Relaxed crystal structures

SrHgAs2O7 (P-1), relaxed in r2SCAN:
{"group": "P-1", "cell": {"a": 5.821, "b": 7.292, "c": 7.546, "alpha": 101.51, "beta": 89.76, "gamma": 98.97}, "sites": [["Sr", "2i", 0.1828, 0.2718, 0.4383], ["Hg", "2i", 0.1887, 0.1738, 0.9066], ["As", "2i", 0.2913, 0.668, 0.8791], ["As", "2i", 0.3153, 0.7754, 0.3173], ["O", "2i", 0.0858, 0.8065, 0.8654], ["O", "2i", 0.1089, 0.914, 0.3236], ["O", "2i", 0.2193, 0.4488, 0.762], ["O", "2i", 0.2587, 0.6307, 0.4621], ["O", "2i", 0.2896, 0.6238, 0.101], ["O", "2i", 0.4106, 0.1084, 0.6588], ["O", "2i", 0.4399, 0.2237, 0.153]]}

BaSrTiO4 (I4mm), relaxed in r2SCAN:
{"group": "I4mm", "cell": {"a": 3.95, "c": 13.001}, "sites": [["Ba", "2a", 0, 0, 0.352], ["Sr", "2a", 0, 0, 0.6408], ["Ti", "2a", 0, 0, 0.0018], ["O", "4b", 0, 0.5, 0.0043], ["O", "2a", 0, 0, 0.1522], ["O", "2a", 0, 0, 0.8471]]}

KSrNbO4 (P4/nmm), relaxed in r2SCAN:
{"group": "P4/nmm", "origin": 2, "cell": {"a": 3.984, "c": 13.191}, "sites": [["K", "2c", 0.25, 0.25, 0.5944], ["Sr", "2c", 0.25, 0.25, 0.9014], ["Nb", "2c", 0.25, 0.25, 0.247], ["O", "4f", 0.75, 0.25, 0.2343], ["O", "2c", 0.25, 0.25, 0.3874], ["O", "2c", 0.25, 0.25, 0.0863]]}

KSrTaO4 (P4/nmm), relaxed in r2SCAN:
{"group": "P4/nmm", "origin": 2, "cell": {"a": 3.972, "c": 13.248}, "sites": [["K", "2c", 0.25, 0.25, 0.5925], ["Sr", "2c", 0.25, 0.25, 0.9024], ["Ta", "2c", 0.25, 0.25, 0.2467], ["O", "4f", 0.75, 0.25, 0.2335], ["O", "2c", 0.25, 0.25, 0.387], ["O", "2c", 0.25, 0.25, 0.0865]]}
